Relaxed structures from a DFT study of interstitial H near the interface of Hf0.5Zr0.5O2/SiO2 on Si(001)

They can include metastable forms and reference structures, such as a clean host or a free molecule. Learned potentials proposed many of the starting structures, and made any amorphous part.

A periodic cell (H5Hf17O130Si122Zr16, charge +1), relaxed in r2SCAN:
290
Lattice="10.8885 0 0 0 10.8885 0 1.0861 -0.355 38.0228" pbc="T T T"
O 2.869 2.726 0.105
O 8.328 8.104 0.176
Si 4.038 3.86 0.304
Si 9.463 9.268 0.269
Si 1.614 1.729 0.435
Si 2.01 7.064 0.431
Si 4.113 9.391 0.427
Si 7.207 6.972 0.505
Si 7.509 1.802 0.575
Si 9.185 3.581 0.607
Si 2.842 0.054 1.629
Si 0.241 8.161 1.567
Si 8.486 0.023 1.715
Si 5.681 2.788 1.665
Si 3.035 5.461 1.743
Si 5.643 8.199 1.75
Si 8.317 5.388 1.804
Si 0.112 2.77 1.851
Si 4.279 1.387 2.991
Si 9.787 6.798 3.013
Si 1.538 9.542 3.017
Si 1.562 4.159 3.086
Si 4.354 6.811 3.141
Si 7.041 9.578 3.056
Si 9.791 1.299 3.194
Si 6.935 4.112 3.17
Si 5.639 0.034 4.395
Si 2.935 2.744 4.391
Si 8.358 2.711 4.447
Si 2.921 8.195 4.399
Si 8.409 8.174 4.382
Si 0.262 -0.041 4.505
Si 0.22 5.496 4.455
Si 5.655 5.474 4.548
Si 1.613 1.38 5.803
Si 6.991 1.37 5.793
Si 4.258 4.088 5.814
Si 9.739 4.096 5.787
Si 7.065 6.844 5.819
Si 1.576 6.852 5.796
Si 9.742 9.505 5.807
Si 4.293 9.55 5.776
Si 8.37 0.004 7.127
Si 0.221 2.736 7.146
Si 5.645 2.737 7.149
Si 2.918 5.478 7.149
Si 2.959 0.025 7.173
Si 8.4 5.457 7.176
Si 0.213 8.167 7.175
Si 5.669 8.199 7.152
Si 4.323 1.387 8.537
Si 9.724 1.368 8.49
Si 1.569 4.123 8.507
Si 7.006 4.09 8.511
Si 4.302 6.816 8.506
Si 1.577 9.536 8.513
Si 7.035 9.555 8.519
Si 9.752 6.815 8.551
Si 11.064 -0.013 9.844
Si 5.702 0.034 9.884
Si 8.355 2.715 9.866
Si 2.963 2.792 9.852
Si 5.656 5.454 9.876
Si 11.106 5.452 9.901
Si 2.958 8.188 9.871
Si 8.376 8.185 9.893
Si 1.57 1.388 11.09
Si 9.691 4.092 11.212
Si 1.592 6.829 11.235
Si 6.997 6.824 11.239
Si 4.36 9.544 11.212
Si 7.035 1.368 11.303
Si 4.326 4.113 11.289
Si 9.714 9.545 11.284
Si 2.974 0.093 12.419
Si 11.068 2.664 12.45
Si 2.973 5.523 12.621
Si 8.347 5.469 12.593
Si 5.687 8.192 12.646
Si 11.118 8.183 12.598
Si 8.338 -0.028 12.715
Si 5.687 2.738 12.676
Si 1.537 4.049 13.727
Si 1.676 9.617 13.768
Si 4.289 1.318 13.947
Si 9.794 1.335 13.949
Si 9.74 6.824 13.95
Si 7.022 4.13 14.05
Si 4.261 6.929 14.062
Si 7.007 9.493 14.172
Si 2.635 2.524 15.079
Si 10.949 5.193 15.09
Si 0.568 0.196 15.187
Si 8.74 2.982 15.21
Si 3.287 8.78 15.241
Si 5.857 5.779 15.328
Si 5.101 10.409 15.263
Si 8.245 7.858 15.473
O 1.578 1.403 15.636
O 9.858 4.095 15.708
O 7.067 6.776 15.791
H 0.856 5.824 16.167
O 3.077 3.342 16.416
O 8.186 2.209 16.543
O 11.21 10.261 16.59
H 5.376 -0.045 16.663
O 5.107 5.429 16.735
O 2.498 8.654 16.709
O 8.916 8.125 16.961
Si 1.294 9.368 17.554
O 6.485 3.589 17.919
Si 7.864 2.748 18.031
Si 2.599 3.396 17.958
O 10.03 5.934 17.985
O 1.072 3.99 18.072
Si 5.309 4.675 18.137
Si 9.79 7.525 18.197
O 11.23 8.259 18.25
O 9.23 3.497 18.537
O 2.679 1.913 18.576
Si 10.511 4.519 18.632
O 3.826 4.225 18.655
O 1.979 10.265 18.718
O 7.449 1.544 19.002
O 5.928 5.61 19.313
Si 2.073 0.775 19.528
O 9.006 7.751 19.634
O 0.57 1.286 19.904
O 6.655 10.113 20
O 10.758 4.788 20.206
Si 7.53 0.581 20.278
O 9.123 0.273 20.463
Si 6.377 5.233 20.82
O 2.939 0.613 20.884
Si 10.391 1.048 21.064
O 7.836 4.607 21.103
Si 9.214 8.028 21.22
Hf 6.003 8.831 21.319
O 5.302 4.179 21.468
O 6.357 6.703 21.53
O 10.396 8.994 21.555
O 7.082 1.243 21.676
O 3.276 5.778 21.702
Zr 9.748 4.502 21.809
O 10.036 2.434 21.906
O 4.152 8.264 21.949
O 7.87 8.61 22.044
O 9.366 6.638 22.105
O 2.861 3.166 22.193
Si 3.907 4.382 22.223
O 1.554 7.696 22.188
O 11.046 0.311 22.36
Si 3.025 7.199 22.413
O 5.416 10.297 22.602
Hf 3.152 1.066 22.785
Zr 0.69 9.248 23.133
O 11.319 4.819 23.173
Zr 7.603 6.659 23.347
O 2.584 9.997 23.311
Hf 6.589 0.875 23.56
O 4.899 1.958 23.608
O 1.608 1.838 23.776
O 3.857 4.605 23.888
O 6.475 5.031 23.854
Hf 10.443 1.572 23.959
O 8.42 1.989 24.035
O 8.872 4.888 23.964
O 3.343 7.209 24.09
O 5.887 7.627 24.095
Hf 1.862 3.847 24.204
Zr 4.443 9.214 24.152
O 11.479 7.85 24.715
O 10.628 -0.229 24.786
Zr 10.438 6.034 24.777
O 8.732 7.472 24.837
O 6.259 10.165 24.92
Hf 5.052 5.945 25.012
O 3.722 0.34 25.124
Zr 7.531 3.632 25.057
O 10.993 3.1 25.294
O 1.401 5.489 25.51
O 6.585 1.692 25.582
Zr 4.545 2.225 25.773
O 2.704 3.043 25.963
O 5.599 4.045 25.977
Hf 2.147 7.342 26.043
O 3.712 8.771 26.082
O 6.71 6.289 26.371
O 3.772 6.048 26.551
O 8.638 9.752 26.589
O 9.79 6.003 26.667
Zr 6.837 -0.242 26.796
Hf 8.31 7.587 26.835
Hf 10.538 10.459 26.826
O 1.466 0.803 26.925
O 1.265 9.133 26.927
O 8.003 3.752 26.973
Zr 3.034 10.484 26.959
O 9.94 1.486 27.112
Hf 0.919 2.74 27.181
O 4.719 0.896 27.413
O 6.519 8.804 27.624
Zr 6.502 4.928 27.936
O 1.888 6.873 28.094
O 9.958 7.917 28.127
O 7.289 1.136 28.251
O 10.394 3.927 28.278
O 2.225 3.769 28.411
Hf 8.879 2.513 28.456
O 4.893 3.653 28.488
Zr 3.356 5.473 28.486
O 8.021 6.172 28.616
Hf 9.954 5.867 28.831
O 5.191 6.403 28.911
O 10.603 10.338 28.935
O 2.77 9.692 28.953
Zr 11.708 8.517 29.052
Zr 5.61 1.883 29.261
O 0.907 1.853 29.444
Hf 5.764 8.327 29.445
O 7.287 3.467 29.477
O 5.4 10.453 29.725
O 3.729 1.487 29.971
O 11.085 6.928 30.219
Hf 2.343 2.925 30.267
O 9.252 1.892 30.358
O 2.922 5.132 30.445
O 7.357 8.185 30.461
Hf 3.599 10.351 30.588
Zr 10.864 0.484 30.671
O 9.534 4.702 30.832
O 4.405 8.454 30.981
O 0.902 9.367 30.987
O 5.818 2.539 31.332
Zr 7.909 3.26 31.483
O 1.967 0.874 31.7
O 1.048 3.722 31.688
Si 10.573 4.523 32.044
Si 7.685 8.413 32.023
O 3.474 3.388 32.179
O 7.056 4.967 32.16
Hf 11.132 7.885 32.228
O 9.145 7.849 32.295
O 9.849 0.105 32.388
Zr 2.524 5.244 32.389
O 2.392 7.257 32.385
O 7.434 9.963 32.385
Si 4.822 2.629 32.615
O 7.774 1.718 32.719
O 11.259 5.82 32.73
O 3.245 9.863 32.784
O 6.47 7.615 32.864
Si 8.37 0.254 33.018
O 4.272 1.155 33.035
O 4.704 5.961 33.041
Hf 4.098 7.994 33.026
Si 2.768 0.497 33.083
O 9.774 3.598 33.15
Si 6.36 5.955 33.193
O 5.415 3.364 33.952
O 11.162 8.758 34.008
O 1.953 0.781 34.416
O 8.198 0.071 34.637
O 2.502 5.192 34.604
O 7.166 5.85 34.604
Si 9.96 3.445 34.813
O 3.428 7.657 34.903
H 2.874 4.401 35.045
O 11.497 2.891 35.155
O 8.761 2.513 35.323
O 9.242 7.475 35.321
O 3.41 2.704 35.405
O 9.621 4.922 35.36
Si 10.724 8.17 35.437
Si 1.927 1.947 35.544
Si 5.1 2.837 35.48
O 6.156 1.593 35.618
Si 8.469 6.07 35.57
Si 2.457 6.571 35.594
Si 7.776 1.255 35.655
O 11.809 6.994 35.747
O 5.421 3.852 36.707
O 10.816 9.229 36.686
O 1.892 1.253 36.995
O 2.852 5.936 37.019
O 8.133 0.806 37.149
O 7.859 6.002 37.067
H 5.835 9.6 37.228
H 10.742 3.649 37.293
O 4.11 7.9 37.973

A periodic cell (H5Hf17O130Si122Zr16, net moment 1 μB), relaxed in r2SCAN:
290
Lattice="10.8885 0 0 0 10.8885 0 1.0861 -0.355 38.0228" pbc="T T T"
O 2.865 2.721 0.124
O 8.348 8.079 0.15
Si 4.037 3.853 0.291
Si 9.487 9.236 0.303
Si 1.606 1.724 0.427
Si 1.999 7.066 0.424
Si 4.111 9.376 0.425
Si 7.216 6.962 0.522
Si 7.525 1.807 0.595
Si 9.196 3.575 0.639
Si 2.838 0.045 1.619
Si 0.254 8.15 1.603
Si 8.496 0.012 1.716
Si 5.68 2.786 1.662
Si 3.035 5.457 1.725
Si 8.32 5.382 1.823
Si 5.647 8.194 1.75
Si 0.123 2.756 1.867
Si 4.281 1.377 2.983
Si 9.789 6.787 3.034
Si 1.549 9.543 3.031
Si 1.573 4.154 3.087
Si 4.352 6.802 3.135
Si 7.05 9.568 3.058
Si 9.797 1.286 3.203
Si 6.929 4.102 3.177
Si 5.642 0.027 4.388
Si 2.941 2.735 4.384
Si 8.357 2.699 4.437
Si 2.927 8.186 4.394
Si 8.412 8.166 4.387
Si 0.229 5.482 4.459
Si 5.65 5.47 4.544
Si 0.268 10.841 4.512
Si 1.62 1.376 5.803
Si 6.994 1.362 5.788
Si 4.261 4.079 5.812
Si 9.739 4.082 5.782
Si 1.582 6.845 5.794
Si 7.064 6.836 5.818
Si 4.298 9.541 5.771
Si 9.746 9.497 5.81
Si 8.371 -0.003 7.12
Si 0.224 2.728 7.141
Si 5.649 2.728 7.141
Si 2.921 5.47 7.142
Si 5.671 8.191 7.146
Si 2.964 0.017 7.165
Si 8.402 5.446 7.167
Si 0.218 8.156 7.171
Si 4.326 1.38 8.53
Si 9.726 1.36 8.484
Si 1.57 4.116 8.501
Si 7.009 4.081 8.504
Si 4.303 6.809 8.5
Si 9.754 6.805 8.544
Si 1.582 9.528 8.506
Si 7.038 9.547 8.513
Si 11.067 -0.022 9.835
Si 2.964 2.784 9.842
Si 5.704 0.026 9.876
Si 8.358 2.707 9.858
Si 5.659 5.445 9.867
Si 11.106 5.442 9.894
Si 2.96 8.179 9.863
Si 8.378 8.176 9.884
Si 1.571 1.379 11.082
Si 9.692 4.083 11.207
Si 1.594 6.822 11.227
Si 6.999 6.815 11.232
Si 4.362 9.536 11.206
Si 7.038 1.36 11.296
Si 4.327 4.105 11.281
Si 9.716 9.536 11.276
Si 2.975 0.084 12.412
Si 11.07 2.654 12.444
Si 2.975 5.515 12.613
Si 8.347 5.46 12.587
Si 5.689 8.182 12.639
Si 11.12 8.175 12.59
Si 8.341 -0.038 12.706
Si 5.688 2.73 12.668
Si 1.54 4.041 13.72
Si 1.676 9.608 13.763
Si 4.29 1.311 13.94
Si 9.794 1.325 13.944
Si 9.742 6.815 13.943
Si 7.02 4.122 14.046
Si 4.262 6.922 14.058
Si 7.011 9.483 14.164
Si 2.636 2.518 15.076
Si 10.95 5.184 15.084
Si 0.569 0.187 15.184
Si 8.739 2.971 15.206
Si 3.288 8.775 15.238
Si 5.855 5.771 15.326
Si 5.104 10.401 15.253
Si 8.249 7.848 15.469
O 1.579 1.395 15.626
O 9.858 4.085 15.696
O 7.069 6.767 15.783
H 0.857 5.813 16.161
O 3.073 3.332 16.415
O 8.188 2.198 16.539
O 11.215 10.256 16.59
H 5.38 -0.052 16.653
O 5.105 5.429 16.735
O 2.502 8.655 16.708
O 8.922 8.112 16.955
Si 1.298 9.366 17.559
O 6.495 3.595 17.899
Si 7.865 2.742 18.029
Si 2.6 3.383 17.961
O 10.037 5.923 17.979
O 1.076 3.981 18.076
Si 5.312 4.671 18.137
Si 9.794 7.513 18.197
O 11.234 8.25 18.242
O 9.235 3.485 18.527
O 2.683 1.899 18.574
O 3.832 4.213 18.649
Si 10.514 4.511 18.64
O 1.981 10.26 18.724
O 7.432 1.542 18.995
O 5.925 5.602 19.315
Si 2.083 0.768 19.544
O 9.005 7.741 19.627
O 0.581 1.283 19.912
O 6.657 10.102 19.985
O 10.752 4.784 20.21
Si 7.534 0.568 20.267
O 9.133 0.272 20.42
Si 6.378 5.228 20.826
O 2.951 0.61 20.895
Si 10.386 1.044 21.059
O 7.835 4.594 21.09
Si 9.211 8.021 21.218
Hf 6 8.83 21.321
O 5.304 4.176 21.475
O 6.362 6.699 21.53
O 10.403 8.979 21.536
O 7.106 1.224 21.67
O 3.28 5.768 21.721
Zr 9.74 4.498 21.823
O 10.03 2.433 21.893
O 4.147 8.256 21.937
O 7.872 8.613 22.037
O 9.354 6.633 22.102
O 2.866 3.163 22.204
Si 3.915 4.375 22.245
O 1.552 7.683 22.19
O 11.014 0.299 22.361
Si 3.025 7.194 22.421
O 5.425 10.289 22.594
Hf 3.164 1.066 22.81
Zr 0.686 9.242 23.131
O 11.311 4.82 23.171
O 2.572 9.989 23.295
Zr 7.592 6.663 23.361
Hf 6.602 0.87 23.559
O 4.932 1.967 23.577
O 1.595 1.835 23.766
O 3.862 4.593 23.91
O 6.464 5.036 23.871
Hf 10.436 1.572 23.96
O 8.419 1.999 24.027
O 8.863 4.895 23.964
O 3.341 7.209 24.095
O 5.881 7.63 24.094
Hf 1.856 3.844 24.209
Zr 4.434 9.222 24.156
O 11.475 7.856 24.715
O 10.625 -0.228 24.785
Zr 10.436 6.041 24.776
O 8.728 7.485 24.835
O 6.257 10.167 24.919
Hf 5.042 5.954 25.04
O 3.726 0.346 25.071
Zr 7.513 3.632 25.066
O 10.983 3.106 25.288
O 1.396 5.499 25.505
O 6.587 1.7 25.574
Zr 4.523 2.229 25.743
O 2.678 3.054 25.966
O 5.592 4.065 26.015
Hf 2.145 7.347 26.061
O 3.712 8.78 26.081
O 6.7 6.318 26.38
O 3.763 6.068 26.577
O 8.625 9.771 26.586
O 9.786 6.021 26.666
Zr 6.804 -0.222 26.802
Hf 8.301 7.615 26.834
Hf 10.527 10.469 26.822
O 1.453 0.817 26.929
O 1.259 9.146 26.927
Zr 3.039 10.514 26.943
O 8 3.775 26.974
O 9.93 1.499 27.105
Hf 0.917 2.755 27.182
O 4.753 0.88 27.404
O 6.528 8.817 27.647
Zr 6.486 4.947 27.945
O 1.86 6.882 28.104
O 9.954 7.942 28.118
O 7.298 1.15 28.249
O 10.386 3.948 28.274
Hf 8.874 2.53 28.446
O 2.218 3.793 28.401
Zr 3.356 5.493 28.549
O 4.868 3.721 28.554
O 8.021 6.194 28.62
Hf 9.951 5.887 28.81
O 5.198 6.444 28.936
O 2.774 9.702 28.949
O 10.602 10.357 28.933
Zr 11.711 8.539 29.037
Zr 5.596 1.892 29.228
O 0.893 1.889 29.441
O 7.279 3.481 29.467
Hf 5.782 8.357 29.469
O 5.4 10.474 29.742
O 3.708 1.501 29.935
O 11.053 6.957 30.225
Hf 2.345 2.966 30.262
O 9.238 1.9 30.357
O 2.879 5.131 30.466
O 7.378 8.229 30.494
Hf 3.588 10.376 30.584
Zr 10.868 0.511 30.653
O 9.53 4.689 30.838
O 4.415 8.482 31.011
O 0.914 9.379 30.977
O 5.832 2.505 31.324
Zr 7.894 3.262 31.465
O 1.965 0.877 31.682
O 1.039 3.694 31.733
Si 10.568 4.516 32.049
O 3.496 3.376 32.142
O 7.044 4.977 32.145
Si 7.704 8.439 32.056
Hf 11.154 7.871 32.179
O 2.38 7.228 32.346
O 9.169 7.885 32.332
O 9.877 0.125 32.388
Zr 2.51 5.183 32.516
O 7.455 9.983 32.451
Si 4.827 2.603 32.599
O 7.799 1.745 32.741
O 11.223 5.825 32.734
O 3.192 9.853 32.801
O 6.506 7.622 32.893
Si 8.408 0.287 33.031
O 4.26 1.128 33.002
Hf 4.04 7.988 33.013
Si 2.742 0.498 33.077
O 4.718 5.986 33.085
O 9.768 3.628 33.189
Si 6.367 5.967 33.186
O 5.426 3.338 33.933
O 11.217 8.722 34.025
O 1.905 0.805 34.393
O 2.45 5.17 34.53
O 7.2 5.807 34.594
O 8.303 0.137 34.662
Si 9.995 3.465 34.831
O 3.308 7.674 34.919
O 11.508 2.908 35.184
O 9.205 7.501 35.334
O 3.48 2.554 35.419
O 8.755 2.618 35.384
O 9.731 4.999 35.388
Si 10.672 8.205 35.415
Si 1.959 1.959 35.54
Si 5.106 2.824 35.464
Si 2.497 6.427 35.511
O 6.201 1.606 35.62
H 11.103 5.98 35.612
Si 8.454 6.073 35.579
Si 7.815 1.304 35.67
O 11.666 6.802 35.682
O 5.423 3.842 36.701
O 10.911 9.152 36.705
O 1.87 1.262 36.997
O 2.746 5.958 37.024
O 7.87 5.981 37.077
O 8.18 0.825 37.155
H 5.839 9.589 37.23
H 10.754 3.644 37.325
O 4.122 7.875 37.955

A periodic cell (H5Hf17O130Si122Zr16, net moment 1 μB), relaxed in r2SCAN:
290
Lattice="10.8885 0 0 0 10.8885 0 1.0861 -0.355 38.0228" pbc="T T T"
O 2.843 2.739 0.139
O 8.314 8.108 0.191
Si 4.026 3.861 0.3
Si 9.439 9.282 0.274
Si 1.594 1.731 0.444
Si 1.994 7.067 0.442
Si 4.1 9.391 0.442
Si 7.196 6.97 0.51
Si 7.499 1.798 0.593
Si 9.172 3.575 0.626
Si 2.827 0.056 1.639
Si 0.224 8.169 1.569
Si 8.472 0.022 1.738
Si 5.664 2.788 1.669
Si 3.027 5.462 1.748
Si 8.304 5.389 1.813
Si 5.631 8.195 1.759
Si 0.097 2.765 1.869
Si 4.267 1.386 2.999
Si 9.775 6.801 3.018
Si 1.523 9.542 3.024
Si 1.553 4.158 3.093
Si 7.026 9.573 3.069
Si 9.779 1.297 3.213
Si 6.92 4.109 3.176
Si 4.341 6.809 3.151
Si 5.624 0.032 4.403
Si 2.922 2.743 4.398
Si 2.906 8.194 4.404
Si 8.396 8.17 4.391
Si 8.343 2.71 4.454
Si 0.208 5.496 4.458
Si 0.252 10.844 4.517
Si 5.642 5.472 4.554
Si 1.602 1.378 5.812
Si 6.977 1.367 5.8
Si 4.246 4.085 5.822
Si 9.726 4.095 5.792
Si 1.564 6.849 5.801
Si 7.053 6.84 5.827
Si 4.278 9.547 5.782
Si 9.73 9.501 5.816
Si 8.357 0.001 7.131
Si 2.946 0.022 7.179
Si 0.208 2.734 7.15
Si 5.632 2.733 7.155
Si 2.905 5.476 7.152
Si 8.388 5.453 7.181
Si 5.656 8.195 7.156
Si 11.089 8.162 7.181
Si 4.311 1.383 8.543
Si 9.712 1.365 8.494
Si 1.556 4.119 8.512
Si 6.995 4.085 8.517
Si 4.289 6.813 8.511
Si 1.565 9.531 8.518
Si 7.022 9.551 8.524
Si 9.74 6.81 8.557
Si 11.051 -0.018 9.848
Si 5.689 0.029 9.888
Si 8.343 2.71 9.87
Si 2.95 2.788 9.855
Si 5.644 5.449 9.88
Si 11.093 5.446 9.906
Si 2.946 8.183 9.875
Si 8.363 8.18 9.897
Si 1.558 1.382 11.094
Si 9.679 4.085 11.217
Si 1.581 6.824 11.238
Si 6.985 6.818 11.243
Si 4.348 9.538 11.217
Si 7.024 1.362 11.308
Si 4.314 4.108 11.293
Si 9.702 9.54 11.288
Si 2.961 0.086 12.424
Si 11.057 2.656 12.455
Si 2.961 5.518 12.625
Si 8.334 5.461 12.597
Si 11.106 8.177 12.601
Si 8.326 -0.035 12.718
Si 5.675 2.732 12.679
Si 5.676 8.186 12.651
Si 1.527 4.042 13.731
Si 1.664 9.61 13.774
Si 4.277 1.311 13.951
Si 9.783 1.325 13.954
Si 9.729 6.816 13.952
Si 7.008 4.123 14.056
Si 4.25 6.923 14.068
Si 6.998 9.484 14.177
Si 2.624 2.519 15.086
Si 10.938 5.185 15.094
Si 0.556 0.186 15.196
Si 8.727 2.971 15.214
Si 3.275 8.775 15.248
Si 5.843 5.772 15.336
Si 5.091 10.403 15.265
Si 8.238 7.848 15.479
O 1.566 1.396 15.633
O 9.846 4.086 15.701
O 7.057 6.767 15.79
H 0.848 5.816 16.168
O 3.064 3.332 16.422
O 8.176 2.194 16.543
O 11.205 10.255 16.6
H 5.367 -0.049 16.665
O 5.091 5.429 16.741
O 2.489 8.651 16.715
O 8.915 8.109 16.96
Si 1.288 9.364 17.571
O 6.481 3.59 17.896
Si 7.852 2.738 18.035
Si 2.591 3.379 17.97
O 10.03 5.918 17.979
O 1.064 3.973 18.078
Si 5.302 4.668 18.143
Si 9.784 7.507 18.204
O 11.223 8.247 18.25
O 9.223 3.483 18.528
O 2.68 1.895 18.579
Si 10.503 4.506 18.645
O 3.82 4.213 18.655
O 1.977 10.257 18.73
O 7.416 1.538 18.997
O 5.921 5.598 19.316
Si 2.083 0.765 19.555
O 8.991 7.729 19.629
O 0.581 1.281 19.916
O 6.654 10.09 19.98
O 10.744 4.78 20.213
Si 7.53 0.556 20.264
O 9.131 0.267 20.401
Si 6.373 5.221 20.827
O 2.951 0.605 20.901
Si 10.378 1.037 21.056
O 7.829 4.585 21.087
Si 9.204 8.013 21.219
Hf 5.994 8.823 21.322
O 5.298 4.169 21.471
O 6.359 6.692 21.53
O 10.399 8.971 21.523
O 7.111 1.206 21.67
O 3.272 5.758 21.717
Zr 9.733 4.488 21.828
O 10.021 2.425 21.889
O 4.14 8.245 21.923
O 7.868 8.606 22.04
O 9.35 6.625 22.103
O 2.862 3.154 22.206
Si 3.91 4.367 22.244
O 1.544 7.675 22.18
O 10.997 0.289 22.36
Si 3.018 7.187 22.412
O 5.417 10.28 22.59
Hf 3.169 1.06 22.822
Zr 0.679 9.233 23.122
O 11.305 4.809 23.169
O 2.562 9.978 23.288
Zr 7.589 6.654 23.361
Hf 6.599 0.857 23.56
O 4.941 1.965 23.572
O 1.588 1.825 23.769
O 3.857 4.589 23.907
O 6.458 5.024 23.867
Hf 10.429 1.562 23.959
O 8.414 1.99 24.026
O 8.855 4.882 23.962
O 3.333 7.206 24.086
O 5.876 7.62 24.087
Hf 1.854 3.836 24.208
Zr 4.424 9.215 24.154
O 11.461 7.847 24.706
Zr 10.427 6.026 24.777
O 8.721 7.472 24.837
O 10.618 10.653 24.786
O 6.255 10.152 24.914
O 3.728 0.332 25.049
Hf 5.043 5.946 25.032
Zr 7.498 3.616 25.065
O 10.972 3.103 25.285
O 1.389 5.496 25.501
O 6.583 1.685 25.576
Zr 4.508 2.207 25.752
O 2.663 3.061 25.974
O 5.584 4.062 26.025
Hf 2.13 7.353 26.047
O 3.707 8.77 26.078
O 6.693 6.306 26.379
O 3.748 6.063 26.555
O 8.622 9.755 26.589
O 9.781 6.007 26.667
Zr 6.799 -0.233 26.796
Hf 8.294 7.601 26.836
Hf 10.522 10.458 26.823
O 1.442 0.812 26.933
O 1.246 9.136 26.924
Zr 3.038 10.515 26.936
O 7.995 3.757 26.973
O 9.925 1.491 27.105
Hf 0.901 2.747 27.17
O 4.766 0.836 27.414
O 6.518 8.804 27.639
Zr 6.483 4.922 27.943
O 1.855 6.87 28.09
O 9.944 7.925 28.124
O 7.303 1.128 28.254
O 10.378 3.932 28.28
Hf 8.867 2.515 28.449
O 2.195 3.784 28.412
Zr 3.357 5.475 28.485
O 4.844 3.715 28.574
O 8.012 6.174 28.619
Hf 9.943 5.875 28.816
O 5.178 6.427 28.916
O 2.76 9.682 28.944
O 10.593 10.34 28.938
Zr 11.703 8.518 29.041
Zr 5.593 1.865 29.217
O 0.889 1.863 29.457
O 7.271 3.462 29.47
Hf 5.759 8.338 29.45
O 5.389 10.453 29.752
O 3.702 1.477 29.934
Hf 2.342 2.934 30.247
O 11.053 6.94 30.226
O 9.233 1.885 30.363
O 2.865 5.174 30.444
O 7.349 8.19 30.479
Hf 3.573 10.351 30.577
Zr 10.855 0.482 30.661
O 9.526 4.676 30.848
O 4.393 8.457 30.996
O 0.905 9.364 30.987
O 5.831 2.486 31.329
Zr 7.894 3.238 31.469
O 1.961 0.864 31.695
O 1.063 3.706 31.709
Si 10.582 4.507 32.043
Si 7.672 8.408 32.04
O 3.506 3.4 32.131
O 7.034 4.949 32.164
Hf 11.122 7.878 32.215
O 9.132 7.846 32.321
O 9.847 0.081 32.383
Zr 2.544 5.244 32.383
O 2.383 7.26 32.383
O 7.42 9.956 32.422
Si 4.828 2.615 32.6
O 11.253 5.816 32.72
O 7.798 1.721 32.754
O 3.226 9.859 32.812
O 6.454 7.598 32.872
Si 8.378 0.245 33.027
O 4.247 1.158 33.037
Hf 4.082 8 33.017
Si 2.747 0.496 33.083
O 4.68 5.948 33.065
O 9.81 3.588 33.177
Si 6.343 5.938 33.198
O 5.424 3.353 33.937
O 11.164 8.734 34.019
O 1.901 0.796 34.402
O 2.368 5.224 34.619
O 7.165 5.835 34.607
O 8.242 0.058 34.653
Si 10.001 3.458 34.825
O 3.416 7.631 34.909
H 1.767 4.542 34.975
O 11.601 3.006 35.172
O 9.228 7.479 35.336
O 8.872 2.472 35.372
O 3.487 2.567 35.428
O 9.63 4.928 35.376
Si 5.126 2.827 35.466
Si 10.704 8.189 35.453
O 6.227 1.618 35.61
Si 1.981 1.938 35.55
Si 8.463 6.069 35.572
Si 2.427 6.587 35.618
Si 7.83 1.245 35.665
O 11.792 7.043 35.853
O 5.427 3.835 36.713
O 10.76 9.269 36.694
O 1.868 1.255 37.006
O 2.833 5.936 37.037
O 7.854 5.996 37.074
O 8.148 0.787 37.169
H 5.825 9.603 37.245
H 10.735 3.635 37.313
O 4.096 7.903 37.986
